Relaxed surfaces of CaTiScP3O12 (R3c)

Miller indices refer to the conventional cell with roughly a = 8.7 Å, c = 22.1 Å. A slab's termination, or an adsorbate's site, needn't be the most stable one. Unless it was free, the lattice is the bulk crystal's, which may come from another functional.

A (10-14) slab (6 Ca, 72 O, 18 P, 6 Sc and 6 Ti atoms), relaxed in r2SCAN+U with the first 40 atoms held:
108
Lattice="8.6727 0 0 0 12.4 0 0 0 28.1374" pbc="T T F"
O 4.877 0.082 11.769
O 3.796 6.282 11.769
O 0.714 0.359 11.939
O 7.959 6.559 11.939
O 0.865 2.793 12.161
Sc 0 4.584 12.211
O 7.807 8.993 12.161
Sc 0 10.784 12.211
O 2.86 1.391 12.725
O 5.813 7.591 12.725
P 1.317 1.494 12.765
P 7.356 7.694 12.765
O 6.962 3.975 13.024
O 1.711 10.175 13.024
O 5.272 2.147 13.277
O 3.401 8.347 13.277
O 0.845 5.186 13.908
O 7.828 11.386 13.908
P 6.136 3.2 14.011
P 2.537 9.4 14.011
Ca 4.336 0.12 14.078
Ca 4.336 6.32 14.078
O 0.913 1.404 14.273
O 7.76 7.604 14.273
O 5.222 4.187 14.734
O 3.45 10.387 14.734
O 7.046 2.403 15.003
O 1.627 8.603 15.003
P 1.22 5.042 15.356
P 7.453 11.242 15.356
O 2.736 5.186 15.464
O 5.936 11.386 15.464
Ti 0 1.919 15.86
O 0.714 3.68 15.935
Ti 0 8.119 15.86
O 7.958 9.88 15.935
O 0.541 6.148 16.198
O 8.132 12.348 16.198
O 3.622 0.225 16.368
O 5.05 6.425 16.368
O 4 0.41 7.563
O 3.487 2.877 7.567
O 4.672 6.61 7.563
O 5.186 9.077 7.567
Sc 4.424 4.631 7.941
Sc 4.248 10.831 7.941
P 3.168 1.523 8.226
P 5.505 7.723 8.226
O 1.711 1.17 8.251
O 6.962 7.37 8.251
O 6.161 3.976 8.469
O 2.511 10.176 8.469
O 7.626 2.047 9.153
O 1.046 8.247 9.153
Ca 0.196 0.325 9.618
P 6.905 3.266 9.621
O 3.538 5.074 9.575
Ca 8.476 6.525 9.618
P 1.767 9.466 9.621
O 5.135 11.274 9.575
O 3.602 1.66 9.771
O 5.071 7.86 9.771
O 7.799 4.332 10.272
O 0.874 10.532 10.272
O 5.839 2.813 10.683
O 2.833 9.013 10.683
P 3.085 5.13 11.024
O 1.579 5.35 11.037
P 5.588 11.33 11.024
O 7.094 11.55 11.037
Ti 4.319 2.093 11.401
Ti 4.354 8.293 11.401
O 3.501 3.818 11.734
O 5.171 10.018 11.734
O 3.374 2.677 16.274
O 5.298 8.877 16.274
Sc 4.309 4.443 16.613
Sc 4.363 10.643 16.613
P 2.978 1.435 17.009
P 5.695 7.635 17.009
O 1.473 1.268 17.17
O 7.2 7.468 17.17
O 5.854 3.642 17.575
O 2.819 9.842 17.575
O 7.771 2.018 17.728
O 0.901 8.218 17.728
P 6.969 3.121 18.441
O 3.437 5.059 18.405
P 1.703 9.321 18.441
O 5.236 11.259 18.405
O 3.55 1.592 18.495
Ca 0.463 5.933 18.533
O 5.123 7.792 18.495
Ca 8.209 12.133 18.533
O 7.818 4.195 19.039
O 0.854 10.395 19.039
O 6.223 2.27 19.6
O 2.45 8.47 19.6
P 3.261 5.05 19.923
P 5.412 11.25 19.923
Ti 4.491 1.921 19.959
Ti 4.181 8.121 19.959
O 1.814 5.227 20.271
O 6.859 11.427 20.271
O 4.601 0.1 20.531
O 3.868 3.682 20.477
O 4.071 6.3 20.531
O 4.804 9.882 20.477

A (11-20) slab (6 Ca, 72 O, 18 P, 6 Sc and 6 Ti atoms), relaxed in r2SCAN+U with the first 46 atoms held:
108
Lattice="8.8625 0 0 0.3756 12.3943 0 0 0 29.413" pbc="T T F"
O 5.991 7.413 11.846
O 7.988 2.297 11.997
O 3.368 11.289 11.97
O 1.15 3.808 12.081
P 4.572 3.063 12.17
P 0.141 3.063 12.907
O 5.582 3.808 12.996
O 3.557 2.297 13.079
O 7.799 11.289 13.107
O 1.559 7.413 13.23
P 5.954 7.517 13.39
P 3.471 11.142 13.486
O 0.843 1.988 13.771
O 8.31 4.071 13.821
O 4.444 7.473 13.794
O 6.596 8.797 13.841
O 4.922 11.242 13.861
O 6.744 6.358 13.992
O 2.851 9.798 13.992
O 2.663 12.273 14.166
Ti 2.685 1.839 14.706
Sc 6.413 4.391 14.706
Ca 9.03 6.183 14.706
Ti 2.873 8.036 14.706
Sc 6.601 10.589 14.706
Ca 9.218 12.381 14.706
O 2.475 6.076 15.247
O 6.557 0.161 15.42
O 2.664 3.601 15.421
O 4.256 1.276 15.619
O 6.409 2.6 15.572
O 4.735 5.045 15.552
O 1.03 8.185 15.642
O 8.498 10.268 15.592
P 3.284 4.945 15.927
P 5.766 1.319 16.023
O 1.372 1.216 16.183
O 7.611 5.092 16.306
O 3.744 8.494 16.334
O 5.769 10.005 16.417
P 0.329 9.26 16.506
P 4.76 9.26 17.243
O 1.338 10.005 17.332
O 3.18 5.092 17.443
O 8.176 8.494 17.416
O 5.803 1.216 17.567
O 4.982 9.576 7.312
O 1.264 1.206 7.47
O 7.199 4.924 7.662
P 4.686 9.056 8.641
P 1.397 1.274 8.917
O 3.784 7.852 8.889
P 7.597 4.829 9.061
O 6.081 8.47 9.327
O 0.227 4.792 9.434
O 2.14 2.489 9.536
O 2.128 0.042 9.576
O 8.776 1.341 9.603
O 4.215 10.2 9.649
O 6.972 3.488 9.731
O 6.963 6.005 9.935
Ca 4.603 6.288 10.203
Ti 7.264 1.83 10.424
Sc 1.883 4.264 10.353
Sc 2.293 10.571 10.398
Ca 4.757 12.34 10.384
Ti 7.257 7.891 10.526
O 7.103 12.196 10.828
O 2.366 6.281 11.067
O 3.874 4.061 11.223
O 8.948 7.329 11.232
O 2.125 8.764 11.195
O 7.473 9.705 11.163
O 0.55 11.252 11.19
O 5.251 1.952 11.293
P 7.956 11.106 11.576
P 1.562 7.445 11.662
P 1.374 1.247 17.751
P 7.768 4.909 17.837
O 5.439 8.15 18.12
O 8.761 1.132 18.18
O 1.937 2.567 18.218
O 7.285 3.507 18.25
O 0.362 5.055 18.223
O 4.062 10.258 18.19
O 2.178 0.083 18.346
O 6.915 5.999 18.585
Ti 7.069 1.694 18.887
Sc 2.105 4.374 19.015
Ca 4.569 6.143 19.029
Ti 7.451 8.027 18.989
Sc 2.07 10.461 19.06
Ca 4.416 0.091 19.21
O 7.151 12.203 19.478
O 7.16 9.685 19.682
O 4.028 4.003 19.764
O 2.316 6.239 19.837
O 8.964 7.538 19.81
O 2.328 8.686 19.877
O 0.415 10.989 19.979
O 5.893 2.273 20.086
P 7.785 11.026 20.352
O 3.596 1.654 20.524
P 1.585 7.471 20.496
P 4.499 2.859 20.772
O 7.387 11.121 21.751
O 1.452 7.403 21.943
O 4.794 3.379 22.101

A (01-12) slab (4 Ca, 48 O, 12 P, 4 Sc and 4 Ti atoms), relaxed in r2SCAN+U with the first 26 atoms held:
72
Lattice="8.6727 0 0 0 8.8625 0 0 0 27.4143" pbc="T T F"
O 5.222 3.879 11.595
O 7.787 8.31 11.595
Sc 4.336 1.982 11.915
Sc 0 6.413 11.915
P 1.22 3.284 12.469
P 3.116 7.715 12.469
O 3.491 0.303 12.568
O 2.736 3.18 12.615
O 0.845 4.735 12.568
O 1.6 7.611 12.615
O 0.541 2.475 13.599
O 3.796 6.906 13.599
Ca 0 0.168 13.707
Ca 4.336 4.599 13.707
O 5.05 2.313 13.881
O 7.959 6.744 13.881
O 7.196 1.559 14.937
O 5.813 5.991 14.937
O 5.249 0.012 14.997
P 5.653 1.523 15.04
O 7.76 4.444 14.997
P 7.356 5.954 15.04
Ti 0 2.873 15.559
Ti 4.336 7.304 15.559
O 0.936 1.03 15.709
O 3.401 5.462 15.709
O 3.694 1.635 7.495
O 0.866 6.257 7.488
Ca 0.59 8.248 8.457
P 3.069 1.195 8.741
O 1.451 1.448 8.724
P 1.367 5.602 8.744
O 2.913 5.713 8.843
O 0.948 4.112 8.854
O 3.094 8.433 8.868
O 7.727 0.82 9.497
Ti 0.058 2.61 9.511
O 5.364 5.383 9.543
Ti 4.217 6.937 9.505
O 7.08 3.541 9.838
O 0.779 6.403 9.943
O 5.855 8.054 9.865
O 3.54 1.755 10.069
P 6.819 0.147 10.608
P 6.159 4.561 10.588
O 0.74 2.574 11.164
O 3.586 6.972 11.186
O 6.115 1.212 11.393
O 7.01 5.522 11.384
O 1.704 3.695 15.935
O 2.714 8.185 15.889
O 5.209 2.186 16.316
O 7.783 6.619 16.319
P 1.82 0.295 16.751
P 2.515 4.72 16.768
O 8.023 2.925 17.233
O 4.967 7.34 17.311
O 2.697 1.28 17.48
O 1.615 5.644 17.539
O 3.506 4.042 17.75
O 0.976 8.363 17.716
Sc 4.381 2.136 18.077
Sc 8.604 6.695 18.101
Ca 5.337 5.229 18.588
P 7.621 3.357 18.73
O 7.658 4.924 18.685
O 6.067 3.116 18.817
O 6.934 7.634 18.799
P 5.432 7.907 18.791
O 5.087 0.499 18.9
O 8.464 2.695 19.717
O 4.708 6.997 19.741

A (01-15) slab (6 Ca, 72 O, 18 P, 6 Sc and 6 Ti atoms), relaxed in r2SCAN+U with the first 46 atoms held:
108
Lattice="8.6727 0 0 4.3363 14.4973 0 0 0 27.8197" pbc="T T F"
O 5.182 3.651 11.595
P 2.537 8.357 11.628
Ti 4.336 11.18 11.608
O 0.714 0.9 11.747
Sc 4.336 5.447 11.722
O 5.249 12.841 11.771
O 7.807 10.215 11.994
O 3.45 7.299 12.243
O 11.382 11.772 12.395
O 7.196 14.265 12.378
P 5.653 14.187 12.456
Ca 8.673 3.041 12.566
O 10.383 8.951 12.733
P 7.453 6.387 12.778
O 5.936 6.231 12.867
O 9.608 13.457 12.851
O 5.051 10.407 13.193
Ti 4.336 0.689 13.503
O 8.132 5.173 13.455
O 7.828 7.657 13.489
P 10.472 12.363 13.522
O 3.622 4.906 13.641
Sc 8.673 9.453 13.616
O 3.424 2.349 13.665
O 5.202 14.221 13.889
O 9.559 11.305 14.137
O 5.963 1.281 14.29
O 1.476 3.774 14.272
P 3.019 3.696 14.351
Ca 4.336 7.047 14.46
O 11.298 12.957 14.627
O 7.737 2.965 14.745
P 5.556 10.393 14.673
O 7.073 10.237 14.761
O 7.958 14.413 15.087
O 4.877 9.179 15.349
P 6.873 1.871 15.416
Ti 8.673 4.695 15.397
O 5.182 11.663 15.383
O 9.387 8.912 15.535
Sc 4.336 13.459 15.51
O 9.585 6.355 15.56
O 3.471 3.73 15.783
O 7.787 0.814 16.031
O 7.046 5.287 16.184
O 2.86 7.78 16.167
O 5.197 5.424 7.536
O 12.154 12.364 7.578
O 2.512 3.957 8.091
O 4.975 7.91 8.167
P 5.639 6.606 8.476
O 7.157 6.683 8.579
Ca 4.307 9.989 8.712
Ti 4.257 4.322 8.793
P 12.33 13.062 8.885
O 4.917 13.995 8.979
O 9.46 5.486 9.168
O 5.118 2.728 9.3
P 1.652 4.26 9.364
O 11.258 14.06 9.462
O 9.548 3.031 9.837
O 5.038 5.938 9.797
Ti 8.594 7.191 9.836
O 8.153 11.464 9.848
Sc 8.536 1.088 9.918
O 7.926 8.92 9.862
O 3.738 11.868 9.899
O 2.859 4.58 10.336
O 5.91 10.365 10.34
O 10.309 7.69 10.521
P 7.462 10.306 10.532
Ca 9.101 13.361 10.671
O 7.082 2.245 10.811
P 5.547 2.417 10.795
O 3.396 9.429 10.888
O 4.858 1.17 11.31
O 7.864 6.368 11.27
P 10.015 7.705 16.24
O 5.993 2.451 16.487
P 7.456 14.287 16.607
O 5.915 14.45 16.623
O 5.258 6.895 16.66
Ca 8.365 10.816 16.77
O 9.323 4.005 16.931
O 7.859 12.932 17.067
P 6.072 5.749 17.306
Ti 4.648 8.783 17.331
O 3.727 0.962 17.368
Sc 4.204 2.939 17.441
O 12.311 12.861 17.388
O 6.508 9.468 17.645
O 3.788 10.334 17.609
O 9.552 7.693 17.7
O 10.262 11.385 17.72
O 5.175 4.662 17.829
P 11.684 11.638 18.144
Ca 8.671 0.414 18.248
O 6.921 6.258 18.448
O 2.547 3.449 18.478
P 9.722 3.718 18.465
O 8.919 2.507 18.881
O 5.039 8.451 19.13
O 9.392 4.997 19.242
Sc 8.577 6.861 19.172
P 6.381 9.32 19.254
O 11.896 11.846 19.609
O 7.544 8.459 19.782
O 6.251 10.617 19.934
